Relaxed structures from a DFT study of an O vacancy holding one H in amorphous In-Ga oxide (In:Ga = 1:2)

They can include metastable forms and reference structures, such as a clean host or a free molecule. Learned potentials proposed many of the starting structures, and made any amorphous part.

A periodic cell (Ga48HIn24O107, charge +1), relaxed in r2SCAN:
180
Lattice="13.1035 0 0 0 13.1035 0 0 0 13.1035" pbc="T T T"
O 3.269 9.944 0.02
O 3.233 12.841 0.025
In 9.472 9.868 0.112
Ga 4.504 6.1 0.326
O 0.67 8.312 0.41
O 0.797 11.268 0.835
O 6.432 6.431 0.879
O 8.738 8.038 0.888
Ga 3.297 1.285 1.027
O 5.994 3.49 1.142
O 6.072 9.396 1.096
O 10.607 0.671 1.166
O 8.566 2.748 1.153
In 7.759 4.765 1.315
O 3.656 7.731 1.251
H 11.536 10.381 1.324
In 6.899 1.544 1.502
Ga 11.68 5.185 1.536
Ga 0.445 3.055 1.579
Ga 4.281 9.464 1.562
O 11.649 3.24 1.667
Ga 7.064 7.953 1.712
O 9.291 11.04 1.816
O 9.741 5.344 1.915
O 1.701 1.806 1.993
Ga 10.119 2.333 2.022
O 4.184 5.325 2.011
Ga 0.385 7.854 2.227
O 0.405 4.768 2.276
In 11.054 12.026 2.325
O 11.894 6.893 2.367
O 6.959 12.818 2.467
O 4.167 0.934 2.565
Ga 5.176 3.873 2.792
In 1.337 11.1 2.835
O 3.292 10.169 2.916
Ga 3.543 6.772 3.012
Ga 8.178 11.673 3.125
O 1.697 6.927 3.186
In 9.889 6.928 3.204
O 0.124 9.403 3.212
O 7.751 7.619 3.409
O 12.723 12.415 3.358
O 6.806 4.847 3.486
O 4.892 8.129 3.529
O 6.395 2.282 3.589
Ga 2.786 1.563 3.718
O 3.68 3.285 3.74
O 9.556 2.358 3.786
O 2.105 12.707 3.912
In 5.605 0.321 4.013
Ga 0.592 5.533 4.001
O 9.72 12.34 4.117
O 7.473 10.385 4.223
O 10.091 8.671 4.303
Ga 4.298 9.624 4.515
In 6.176 6.626 4.574
O 4.202 5.977 4.672
O 4.931 11.452 4.717
Ga 0.366 0.15 4.84
O 1.258 1.845 4.78
In 7.79 3.327 4.753
O 12.387 4.178 4.874
Ga 8.336 8.893 4.932
In 12.067 8.997 4.906
O 9.946 5.752 5.101
O 12.787 6.869 5.064
Ga 3.567 4.36 5.24
O 3.994 0.934 5.316
In 10.119 1.096 5.323
O 1.756 4.714 5.293
O 7.113 12.89 5.439
Ga 0.646 3.266 5.719
O 2.821 9.879 5.663
O 11.639 10.93 5.697
In 3.058 12.064 5.67
Ga 6.491 11.1 5.777
Ga 9.907 11.378 5.796
O 12.106 0.986 5.928
O 5.665 9.34 5.947
O 7.573 7.495 5.993
Ga 11.419 5.118 6.112
O 1.011 12.289 6.313
O 8.62 2.189 6.385
O 7.393 4.813 6.373
Ga 8.74 6.093 6.445
O 8.819 10.048 6.439
O 4.67 3.63 6.483
Ga 4.564 1.821 6.818
Ga 0.402 7.206 6.773
O 12.861 8.903 6.843
O 9.504 12.788 6.895
Ga 7.663 0.41 7.145
O 2.179 7.504 7.21
O 5.18 6.541 7.276
O 10.601 4.032 7.424
Ga 2.712 9.315 7.383
In 12.913 10.971 7.402
O 0.46 2.903 7.513
O 12.59 5.794 7.503
Ga 5.872 8.318 7.452
O 3.672 11.994 7.621
O 6.016 1.166 7.722
Ga 12.706 1.294 7.714
O 6.819 11.462 7.655
Ga 6.285 5.069 7.861
Ga 3.425 6.362 7.931
O 9.715 6.417 7.92
O 2.573 4.759 8.042
O 3.197 1.67 8.102
Ga 9.555 2.608 8.1
Ga 8.352 10.287 8.273
O 4.265 8.981 8.376
O 11.083 1.521 8.518
O 1.532 10.212 8.5
O 7.198 8.844 8.587
Ga 2.625 0.02 8.712
O 0.7 0.143 8.803
O 8.414 1.219 8.8
In 0.583 4.579 8.864
O 5.694 3.806 8.988
In 5.169 11.415 9.028
Ga 10.486 5.053 9.102
O 9.839 9.228 9.089
O 11.704 11.44 9.061
In 3.682 3.366 9.214
O 7.138 6.066 9.225
In 8.713 7.515 9.39
In 10.245 13.041 9.511
O 9.179 3.775 9.607
O 8.79 11.538 9.582
In 6.592 1.931 9.675
O 3.706 6.624 9.741
O 12.005 4.198 10.055
Ga 11.027 10.09 10.142
O 3.488 12.273 10.119
O 0.717 6.347 10.215
Ga 1.19 9.799 10.22
Ga 4.176 8.443 10.287
O 6.291 12.825 10.437
O 10.308 6.393 10.494
O 2.164 4.043 10.573
O 5.208 10.007 10.583
Ga 0.401 0.022 10.693
O 4.653 2.169 10.716
O 12.63 9.101 10.707
Ga 2.388 5.93 10.865
O 2.421 8.69 10.989
O 1.771 1.143 11.067
Ga 7.886 12.142 11.091
O 11.803 0.392 11.177
In 6.531 5.988 11.191
In 12.185 6.992 11.325
O 1.004 11.359 11.297
Ga 8.833 3.556 11.441
O 7.928 7.746 11.393
In 4.507 0.234 11.54
O 9.12 0.345 11.454
O 7.14 2.909 11.48
O 5.139 7.599 11.749
Ga 1.946 2.735 11.886
Ga 11.968 3.805 11.869
O 10.827 10.782 11.871
O 10.42 2.794 12.098
O 5.05 4.867 12.065
In 6.431 9.233 12.055
O 8.454 5.228 12.336
O 7.812 10.741 12.254
Ga 10.55 0.921 12.428
Ga 5.308 3.024 12.412
Ga 9.339 6.947 12.407
O 10.812 8.103 12.52
O 2.711 6.338 12.577
O 0.354 3.087 12.759
O 11.834 5.41 12.779
Ga 2.211 11.418 12.787
Ga 2.455 8.184 12.891
In 12.545 9.998 12.869
O 3.371 2.773 13.04
O 5.543 1.2 13.086

A periodic cell (Ga48HIn24O107, charge +1), relaxed in HSE06:
180
Lattice="13.1035 0 0 0 13.1035 0 0 0 13.1035" pbc="T T T"
O 3.258 9.954 0.028
O 3.218 12.86 0.018
In 9.457 9.92 0.107
Ga 4.515 6.111 0.32
O 0.678 8.319 0.436
O 8.7 8.104 0.805
O 0.791 11.253 0.836
O 6.442 6.434 0.89
Ga 3.266 1.283 1.049
O 6.006 3.495 1.148
O 6.059 9.398 1.07
O 10.614 0.687 1.159
O 8.56 2.755 1.178
O 3.66 7.738 1.246
In 7.765 4.774 1.308
H 11.52 10.381 1.333
In 6.897 1.553 1.523
Ga 11.676 5.2 1.525
Ga 0.435 3.067 1.582
Ga 4.277 9.469 1.559
O 11.642 3.255 1.672
Ga 7.073 7.972 1.684
O 9.297 11.077 1.814
O 9.733 5.376 1.91
O 1.688 1.82 2.01
Ga 10.119 2.342 2.027
O 4.191 5.335 2
Ga 0.386 7.847 2.245
O 0.392 4.771 2.286
In 11.054 12.056 2.324
O 11.89 6.895 2.37
O 6.963 12.833 2.487
O 4.151 0.914 2.574
Ga 5.183 3.891 2.784
In 1.335 11.096 2.834
O 3.293 10.175 2.916
Ga 3.548 6.777 3.001
Ga 8.182 11.686 3.135
O 1.706 6.916 3.181
O 0.135 9.399 3.227
In 9.912 6.89 3.259
O 7.774 7.633 3.368
O 12.718 12.407 3.362
O 6.817 4.842 3.488
O 4.887 8.138 3.518
O 6.397 2.273 3.598
Ga 2.794 1.558 3.737
O 3.699 3.28 3.729
O 9.563 2.359 3.793
O 2.097 12.685 3.929
In 5.598 0.314 4.021
Ga 0.602 5.526 4.007
O 9.725 12.349 4.121
O 7.492 10.393 4.233
O 10.1 8.641 4.325
In 6.193 6.649 4.515
Ga 4.296 9.628 4.516
O 4.237 5.974 4.645
O 4.927 11.449 4.737
Ga 0.369 0.136 4.847
O 1.272 1.829 4.802
In 7.784 3.315 4.751
O 12.412 4.173 4.894
Ga 8.344 8.893 4.932
In 12.068 9.004 4.904
O 12.801 6.871 5.05
O 9.962 5.721 5.114
Ga 3.59 4.366 5.217
O 3.994 0.927 5.325
In 10.13 1.099 5.322
O 1.778 4.701 5.28
O 7.096 12.883 5.453
Ga 0.672 3.261 5.727
O 2.834 9.879 5.678
O 11.618 10.913 5.713
In 3.051 12.057 5.688
Ga 6.486 11.091 5.789
Ga 9.895 11.383 5.801
O 12.107 0.984 5.928
O 7.59 7.46 5.934
O 5.674 9.315 5.928
Ga 11.427 5.088 6.127
O 0.995 12.262 6.313
O 8.628 2.185 6.376
O 7.407 4.781 6.388
Ga 8.735 6.069 6.437
O 8.814 10.05 6.443
O 4.661 3.626 6.47
Ga 4.561 1.827 6.823
Ga 0.397 7.2 6.758
O 12.866 8.898 6.825
O 9.493 12.803 6.876
Ga 7.674 0.457 7.122
O 2.169 7.487 7.203
O 5.17 6.531 7.298
O 10.609 4.015 7.436
Ga 2.688 9.295 7.386
In 12.903 10.954 7.4
O 0.454 2.906 7.517
O 12.595 5.79 7.497
Ga 5.835 8.318 7.451
O 3.65 12.011 7.638
O 6.019 1.171 7.716
Ga 12.703 1.298 7.715
O 6.779 11.413 7.663
Ga 6.28 5.061 7.855
Ga 3.417 6.362 7.947
O 9.708 6.399 7.909
O 3.207 1.685 8.116
Ga 9.562 2.599 8.113
O 2.564 4.762 8.075
Ga 8.328 10.273 8.274
O 4.239 8.954 8.37
O 11.077 1.495 8.515
O 7.204 8.8 8.546
O 1.509 10.184 8.503
Ga 2.624 0.044 8.731
O 0.702 0.156 8.805
O 8.405 1.233 8.796
In 0.58 4.585 8.866
O 5.674 3.791 8.964
In 5.159 11.447 9.037
Ga 10.489 5.048 9.1
O 9.812 9.226 9.121
O 11.695 11.419 9.055
In 3.675 3.368 9.233
O 7.144 6.031 9.228
In 8.708 7.495 9.367
In 10.251 13.022 9.514
O 9.197 3.771 9.611
O 8.773 11.552 9.555
In 6.585 1.94 9.668
O 3.685 6.632 9.752
O 12.014 4.195 10.056
Ga 11.032 10.071 10.147
O 3.51 12.314 10.129
O 0.704 6.337 10.233
Ga 1.187 9.808 10.233
Ga 4.167 8.444 10.288
O 6.285 12.84 10.44
O 10.312 6.392 10.472
O 2.173 4.048 10.593
O 5.219 9.996 10.55
Ga 0.403 0.029 10.693
O 4.663 2.18 10.727
O 12.636 9.103 10.725
Ga 2.376 5.932 10.873
O 2.422 8.705 11
O 1.755 1.165 11.056
Ga 7.88 12.153 11.068
O 11.806 0.385 11.178
In 6.529 5.996 11.18
In 12.167 6.981 11.318
O 1.022 11.377 11.29
O 9.14 0.324 11.442
Ga 8.836 3.575 11.436
O 7.912 7.739 11.351
O 7.15 2.918 11.462
In 4.518 0.259 11.56
O 5.15 7.604 11.739
Ga 1.951 2.738 11.897
Ga 11.973 3.803 11.869
O 10.835 10.761 11.877
In 6.435 9.236 12.032
O 10.419 2.801 12.095
O 5.076 4.872 12.077
O 7.802 10.749 12.225
O 8.46 5.244 12.334
Ga 10.553 0.931 12.418
Ga 5.327 3.025 12.417
Ga 9.318 6.981 12.389
O 10.818 8.087 12.511
O 2.724 6.353 12.574
O 0.356 3.086 12.766
O 11.852 5.404 12.775
Ga 2.203 11.425 12.793
Ga 2.453 8.192 12.898
In 12.53 9.966 12.895
O 3.378 2.75 13.045
O 5.584 1.206 13.084

A periodic cell (Ga48HIn24O107, net moment 1 μB), relaxed in r2SCAN:
180
Lattice="13.1035 0 0 0 13.1035 0 0 0 13.1035" pbc="T T T"
O 3.275 2.73 0.055
O 3.081 9.993 0.083
O 3.093 12.853 0.097
In 9.195 10.454 0.195
Ga 4.519 6.136 0.286
O 0.719 8.336 0.535
O 8.58 8.421 0.71
O 6.431 6.551 0.86
O 10.812 0.865 1.044
O 5.953 9.514 0.998
O 0.618 11.437 1.009
Ga 3.081 1.264 1.143
O 6.014 3.494 1.127
O 8.596 2.881 1.214
O 3.653 7.754 1.228
In 7.741 4.876 1.269
O 9.65 6.001 1.316
Ga 11.558 5.446 1.374
In 6.968 1.575 1.508
Ga 0.322 3.26 1.503
Ga 4.197 9.524 1.525
H 11.278 9.571 1.499
In 12.737 0.143 1.608
O 11.527 3.558 1.666
Ga 6.921 8.122 1.702
O 1.242 1.649 1.81
Ga 10.161 2.398 2.007
O 4.237 5.329 1.983
O 9.379 10.681 2.142
O 0.479 4.9 2.24
O 11.901 7.038 2.275
Ga 0.483 7.842 2.331
In 9.938 7.952 2.359
O 7.163 12.854 2.513
O 4.123 0.979 2.593
Ga 5.243 3.874 2.798
Ga 3.605 6.771 2.983
O 3.279 10.13 2.969
In 1.339 11.03 3.025
Ga 8.404 11.705 3.249
O 1.782 6.929 3.281
O 7.811 7.782 3.262
O 0.186 9.354 3.348
O 6.894 4.881 3.385
O 4.976 8.144 3.443
O 12.729 12.457 3.488
O 6.481 2.319 3.603
O 9.679 2.317 3.772
O 3.735 3.303 3.775
In 5.75 0.315 4.018
Ga 2.997 1.532 3.975
Ga 0.625 5.495 4.016
O 2.202 12.7 3.965
O 10.126 8.577 4.324
O 7.529 10.419 4.311
In 6.287 6.655 4.43
O 9.702 12.351 4.392
Ga 4.353 9.584 4.524
O 4.31 5.997 4.627
In 8.043 3.436 4.694
O 4.975 11.43 4.717
O 1.381 1.835 4.83
O 12.483 4.082 4.84
Ga 0.447 0.145 4.932
Ga 8.386 8.881 4.92
O 12.757 6.812 5.011
In 12.037 8.983 4.971
O 9.74 5.16 5.059
In 10.213 1.033 5.319
Ga 3.636 4.428 5.251
O 1.816 4.728 5.325
O 4.141 0.911 5.379
O 7.106 12.868 5.538
O 2.867 9.828 5.69
In 3.133 11.997 5.715
Ga 0.739 3.257 5.765
O 11.653 10.889 5.827
Ga 6.519 11.059 5.816
O 7.625 7.428 5.873
O 5.676 9.267 5.935
Ga 9.917 11.347 5.942
O 12.181 0.989 5.992
Ga 11.341 4.918 6.008
O 7.312 4.744 6.33
Ga 8.708 5.98 6.327
O 1.076 12.191 6.327
O 8.698 2.113 6.379
O 4.682 3.671 6.527
O 8.862 9.956 6.51
Ga 0.358 7.106 6.729
Ga 4.614 1.865 6.88
O 12.915 8.834 6.863
Ga 7.725 0.472 7.148
O 9.539 12.725 7.112
O 2.14 7.413 7.185
O 5.129 6.5 7.289
O 10.71 3.854 7.414
O 12.542 5.683 7.42
Ga 2.627 9.221 7.391
O 0.541 2.857 7.542
Ga 5.803 8.27 7.464
In 12.94 10.929 7.468
O 6.063 1.198 7.738
O 6.768 11.327 7.699
O 3.679 12.024 7.666
Ga 12.704 1.307 7.777
Ga 6.201 4.979 7.788
O 9.724 6.342 7.756
Ga 3.399 6.329 7.961
O 3.228 1.671 8.134
Ga 9.572 2.526 8.114
O 2.578 4.712 8.072
Ga 8.298 10.19 8.309
O 4.2 8.918 8.374
O 11.101 1.48 8.607
O 7.174 8.715 8.574
O 1.52 10.148 8.566
Ga 2.626 0.033 8.758
O 0.697 0.096 8.796
In 0.59 4.565 8.824
O 8.4 1.189 8.857
Ga 10.52 4.982 8.948
O 5.638 3.793 9.035
O 7.127 5.973 9.143
O 9.803 9.151 9.134
In 5.132 11.404 9.056
O 11.699 11.351 9.13
In 3.637 3.348 9.305
In 8.726 7.381 9.32
In 10.201 12.921 9.403
O 9.15 3.767 9.51
O 8.727 11.439 9.644
In 6.544 1.928 9.695
O 3.688 6.589 9.768
O 12.03 4.148 9.988
O 0.737 6.356 10.092
Ga 10.968 10.021 10.204
O 3.469 12.274 10.168
O 10.317 6.269 10.292
Ga 4.133 8.418 10.288
Ga 1.13 9.799 10.307
O 6.189 12.895 10.383
O 2.123 4.04 10.637
O 5.183 9.964 10.57
Ga 0.38 0.002 10.68
O 4.586 2.17 10.812
O 12.581 9.054 10.779
Ga 2.345 5.923 10.879
O 1.745 1.154 11.027
O 2.39 8.669 11.016
Ga 7.778 12.248 11.009
O 11.786 0.36 11.15
In 6.468 5.948 11.082
In 12.115 6.878 11.113
Ga 8.778 3.624 11.331
O 7.907 7.708 11.331
O 0.98 11.387 11.313
O 9.105 0.302 11.466
O 7.134 2.865 11.478
In 4.439 0.225 11.631
O 5.115 7.57 11.744
Ga 11.954 3.805 11.787
Ga 1.913 2.707 11.921
O 10.735 10.687 11.945
O 10.363 2.877 12.017
In 6.468 9.185 11.988
O 5.032 4.842 12.076
O 8.315 5.24 12.213
Ga 10.536 1.023 12.301
O 7.516 10.963 12.27
O 10.82 7.865 12.44
Ga 5.304 2.999 12.459
O 2.679 6.33 12.588
Ga 9.204 6.979 12.565
O 0.264 3.015 12.719
O 12.031 5.407 12.676
Ga 2.417 8.176 12.896
Ga 2.011 11.441 12.871
In 12.145 9.496 13.04
O 5.597 1.166 13.102

A periodic cell (Ga48HIn24O107, net moment 1 μB), relaxed in HSE06:
180
Lattice="13.1035 0 0 0 13.1035 0 0 0 13.1035" pbc="T T T"
O 3.334 2.718 0.027
O 3.165 9.986 0.071
O 3.155 12.872 0.069
In 9.251 10.312 0.203
Ga 4.503 6.098 0.322
O 0.749 8.355 0.504
O 8.698 8.233 0.724
O 6.434 6.492 0.828
O 10.655 0.747 1.048
O 5.993 9.46 0.975
O 0.749 11.457 1.03
Ga 3.144 1.268 1.14
O 6.028 3.506 1.147
O 8.582 2.84 1.193
O 3.671 7.736 1.222
In 7.78 4.847 1.299
H 11.397 9.958 1.381
In 12.742 0.138 1.548
In 6.959 1.576 1.536
Ga 0.36 3.189 1.532
Ga 11.603 5.33 1.481
Ga 4.239 9.486 1.547
O 11.576 3.391 1.646
Ga 6.989 8.063 1.607
O 9.704 5.691 1.698
O 1.407 1.704 1.912
Ga 10.14 2.325 1.984
O 4.231 5.323 2.011
O 9.286 10.621 2.125
O 11.902 7.058 2.219
O 0.369 4.859 2.272
Ga 0.469 7.865 2.294
In 9.865 7.626 2.481
O 7.134 12.868 2.537
O 4.157 0.961 2.605
Ga 5.262 3.875 2.817
Ga 3.584 6.772 2.994
O 3.302 10.157 2.95
In 1.36 11.051 3.016
O 1.756 6.9 3.219
O 7.752 7.774 3.242
Ga 8.381 11.699 3.217
O 0.213 9.367 3.337
O 6.883 4.892 3.422
O 4.913 8.152 3.454
O 12.756 12.482 3.451
O 6.496 2.333 3.622
O 9.662 2.327 3.76
O 3.746 3.289 3.766
Ga 2.967 1.522 3.941
In 5.736 0.333 4.039
Ga 0.609 5.505 4.022
O 2.205 12.7 3.988
O 10.103 8.525 4.318
O 7.518 10.433 4.321
In 6.255 6.69 4.415
O 9.668 12.368 4.369
Ga 4.326 9.61 4.525
O 4.302 5.997 4.632
In 8.049 3.457 4.699
O 4.954 11.446 4.745
Ga 0.431 0.152 4.919
O 1.383 1.829 4.868
O 12.477 4.094 4.886
Ga 8.375 8.897 4.914
In 12.016 9.007 4.911
O 12.762 6.836 4.979
O 9.755 5.162 5.114
Ga 3.633 4.416 5.229
In 10.204 1.042 5.287
O 1.815 4.719 5.297
O 4.123 0.924 5.377
O 7.082 12.886 5.557
O 2.851 9.858 5.695
In 3.112 12.023 5.738
Ga 0.744 3.26 5.776
O 7.638 7.414 5.832
O 11.606 10.88 5.797
Ga 6.498 11.07 5.809
O 5.663 9.246 5.899
Ga 9.884 11.374 5.922
O 12.159 0.995 5.986
Ga 11.341 4.903 6.065
Ga 8.701 5.983 6.35
O 1.036 12.196 6.322
O 8.729 2.151 6.367
O 7.328 4.735 6.384
O 4.64 3.668 6.527
O 8.847 9.975 6.494
Ga 0.346 7.13 6.689
O 12.906 8.854 6.794
Ga 4.602 1.869 6.878
Ga 7.733 0.552 7.117
O 9.521 12.761 7.08
O 2.121 7.417 7.164
O 5.121 6.503 7.309
O 12.547 5.72 7.416
Ga 5.745 8.294 7.448
Ga 2.587 9.226 7.377
In 12.91 10.917 7.425
O 10.717 3.894 7.497
O 0.505 2.877 7.554
O 6.051 1.2 7.744
O 6.704 11.275 7.682
O 3.633 12.045 7.686
Ga 12.699 1.302 7.771
Ga 6.208 5.009 7.823
O 9.693 6.334 7.809
Ga 3.378 6.34 7.955
O 3.222 1.69 8.139
Ga 9.592 2.549 8.139
O 2.543 4.734 8.094
O 4.152 8.897 8.35
Ga 8.258 10.197 8.279
O 7.145 8.707 8.525
O 11.1 1.473 8.607
O 1.47 10.13 8.552
O 0.691 0.118 8.813
Ga 2.61 0.072 8.786
O 8.391 1.242 8.829
In 0.559 4.589 8.828
O 5.628 3.78 9.003
Ga 10.472 5.019 9.033
In 5.127 11.48 9.048
O 9.76 9.155 9.103
O 11.668 11.337 9.071
O 7.112 5.965 9.211
In 3.639 3.362 9.286
In 8.664 7.414 9.281
In 10.191 12.919 9.386
O 9.167 3.774 9.57
O 8.693 11.466 9.577
In 6.556 1.951 9.695
O 3.667 6.604 9.757
O 12.017 4.263 10.06
O 0.739 6.351 10.136
Ga 10.96 10.001 10.146
O 3.497 12.335 10.174
Ga 4.118 8.433 10.258
Ga 1.122 9.806 10.304
O 10.256 6.356 10.381
O 6.221 12.897 10.404
O 5.17 9.99 10.503
O 2.152 4.041 10.636
Ga 0.384 0.004 10.705
O 4.617 2.188 10.798
O 12.577 9.054 10.765
Ga 2.365 5.913 10.88
O 1.732 1.174 11.018
O 2.395 8.694 11.011
Ga 7.808 12.214 11.011
O 11.78 0.326 11.144
In 6.478 5.99 11.149
In 12.144 6.826 11.176
O 7.885 7.768 11.3
O 1.016 11.389 11.326
O 9.116 0.31 11.382
Ga 8.805 3.619 11.389
O 7.137 2.925 11.468
In 4.486 0.262 11.629
O 5.124 7.611 11.696
Ga 11.96 3.777 11.849
Ga 1.955 2.711 11.918
In 6.414 9.245 11.948
O 10.671 10.629 11.864
O 10.384 2.826 12.022
O 5.047 4.857 12.088
Ga 10.525 0.958 12.314
O 8.403 5.277 12.269
Ga 9.272 7.006 12.326
O 7.591 10.909 12.259
Ga 5.333 3.013 12.461
O 10.893 7.841 12.496
O 2.703 6.339 12.579
O 0.334 3.061 12.736
O 11.944 5.369 12.74
Ga 2.452 8.19 12.886
Ga 2.091 11.44 12.873
In 12.175 9.523 12.983
O 5.647 1.19 13.094

A periodic cell (Ga48HIn24O107, charge -1), relaxed in r2SCAN:
180
Lattice="13.1035 0 0 0 13.1035 0 0 0 13.1035" pbc="T T T"
O 5.69 1.197 0.004
In 9.517 9.867 0.087
O 3.392 12.804 0.082
In 12.481 10.439 0.182
Ga 4.503 6.135 0.267
O 0.64 8.509 0.438
O 8.334 8.152 0.552
O 1.028 11.56 0.926
O 6.319 6.457 0.966
O 5.955 9.507 1.044
Ga 3.302 1.239 1.096
O 10.631 0.743 1.157
O 8.594 2.868 1.232
O 6.01 3.519 1.15
O 3.596 7.788 1.243
In 7.77 4.879 1.322
Ga 11.689 5.256 1.544
Ga 4.188 9.546 1.51
In 6.955 1.61 1.587
Ga 0.466 3.075 1.646
O 11.657 3.339 1.713
O 9.751 5.645 1.734
Ga 6.848 8.049 1.719
H 10.546 9.076 1.739
O 9.258 11.188 1.695
Ga 10.164 2.355 2.012
O 4.114 5.319 1.953
O 1.733 1.82 2.066
Ga 0.454 7.929 2.223
In 11.155 12.009 2.201
O 0.484 4.772 2.323
O 12.037 6.891 2.392
In 9.945 7.582 2.477
O 6.988 12.867 2.528
O 4.229 0.978 2.621
Ga 5.2 3.954 2.78
O 3.285 10.195 2.946
In 1.355 11.188 2.916
Ga 3.551 6.794 2.954
Ga 8.224 11.687 3.098
O 1.727 6.986 3.22
O 0.131 9.468 3.223
O 7.79 7.741 3.271
O 6.846 4.901 3.404
O 12.737 12.492 3.442
O 4.943 8.153 3.455
O 6.526 2.337 3.662
Ga 2.848 1.592 3.783
O 9.664 2.286 3.778
O 3.772 3.307 3.806
Ga 0.592 5.575 4.017
O 2.178 12.761 3.993
In 5.688 0.385 4.089
O 9.771 12.288 4.105
O 7.517 10.378 4.191
O 10.115 8.454 4.424
In 6.238 6.659 4.453
Ga 4.329 9.633 4.504
O 4.267 6 4.598
In 8.049 3.447 4.697
O 4.97 11.461 4.757
Ga 0.419 0.195 4.902
O 1.341 1.885 4.87
O 12.44 4.161 4.913
Ga 8.369 8.842 4.886
In 12.069 8.95 4.904
O 9.713 5.123 5.137
O 12.799 6.876 5.074
Ga 3.607 4.435 5.249
In 10.18 1.018 5.311
O 1.798 4.773 5.332
O 4.057 0.972 5.378
O 7.163 12.857 5.485
O 2.863 9.875 5.697
O 11.63 10.874 5.715
In 3.115 12.067 5.734
Ga 0.712 3.312 5.788
Ga 6.548 11.052 5.782
Ga 9.9 11.334 5.782
O 7.597 7.421 5.896
O 5.682 9.276 5.903
O 12.149 0.996 5.983
Ga 11.304 4.925 6.126
O 7.239 4.749 6.279
O 1.042 12.272 6.348
O 8.712 2.156 6.397
Ga 8.653 5.958 6.369
O 8.753 10.042 6.407
O 4.627 3.719 6.599
Ga 0.326 7.154 6.809
Ga 4.569 1.872 6.88
O 12.878 8.882 6.853
O 9.541 12.747 6.897
Ga 7.728 0.471 7.121
O 5.046 6.521 7.253
O 2.105 7.472 7.267
Ga 5.785 8.27 7.434
Ga 2.649 9.276 7.402
In 12.918 10.942 7.4
O 10.745 3.849 7.539
O 12.534 5.716 7.493
O 0.514 2.87 7.565
O 6.082 1.272 7.698
Ga 6.083 4.943 7.697
O 6.761 11.382 7.671
O 3.7 12.029 7.69
Ga 12.729 1.278 7.765
O 9.732 6.274 7.775
Ga 3.344 6.338 7.99
Ga 9.598 2.501 8.146
O 2.523 4.726 8.14
O 3.231 1.657 8.18
Ga 8.303 10.236 8.257
O 4.218 8.958 8.392
O 7.167 8.763 8.502
O 1.535 10.226 8.537
O 11.114 1.417 8.592
Ga 2.652 0.003 8.81
O 8.423 1.155 8.823
O 0.732 0.136 8.862
In 0.532 4.548 8.902
O 7.091 5.987 8.977
O 9.783 9.167 9.019
O 5.635 3.857 9.094
Ga 10.507 4.956 9.091
In 5.156 11.331 9.07
O 11.714 11.37 9.059
In 8.7 7.403 9.21
In 3.644 3.342 9.328
In 10.275 12.924 9.546
O 9.166 3.712 9.609
O 8.767 11.492 9.55
In 6.603 1.924 9.679
O 3.691 6.577 9.794
O 12.006 4.08 10.103
Ga 11.028 9.956 10.089
O 0.671 6.276 10.242
Ga 1.079 9.733 10.234
O 3.502 12.232 10.221
Ga 4.136 8.419 10.332
O 10.294 6.313 10.371
O 12.561 8.908 10.416
O 6.309 12.787 10.409
O 5.238 9.917 10.607
O 2.141 3.99 10.675
Ga 0.383 13.072 10.731
O 4.673 2.113 10.757
Ga 2.33 5.894 10.908
In 6.359 5.861 10.889
O 2.365 8.651 10.971
O 7.784 7.578 11.129
Ga 7.894 12.088 11.075
O 11.796 0.347 11.215
O 1.76 1.053 11.183
In 12.099 7.002 11.314
O 0.94 11.297 11.345
Ga 8.831 3.555 11.447
O 9.126 0.295 11.453
O 7.147 2.886 11.466
In 4.63 0.193 11.604
O 5.102 7.521 11.776
O 10.855 10.689 11.783
Ga 11.995 3.785 11.925
Ga 1.947 2.664 11.969
O 5.019 4.823 12.042
O 10.413 2.8 12.132
In 6.509 9.095 12.055
O 7.823 10.669 12.188
O 8.355 5.196 12.292
Ga 9.126 6.918 12.272
Ga 10.534 0.921 12.428
O 10.604 7.97 12.439
Ga 5.345 2.995 12.452
O 2.658 6.354 12.603
Ga 2.275 11.473 12.713
O 0.352 3.014 12.834
O 11.955 5.41 12.785
Ga 2.378 8.213 12.881
O 3.241 9.954 13.045
O 3.404 2.701 13.082
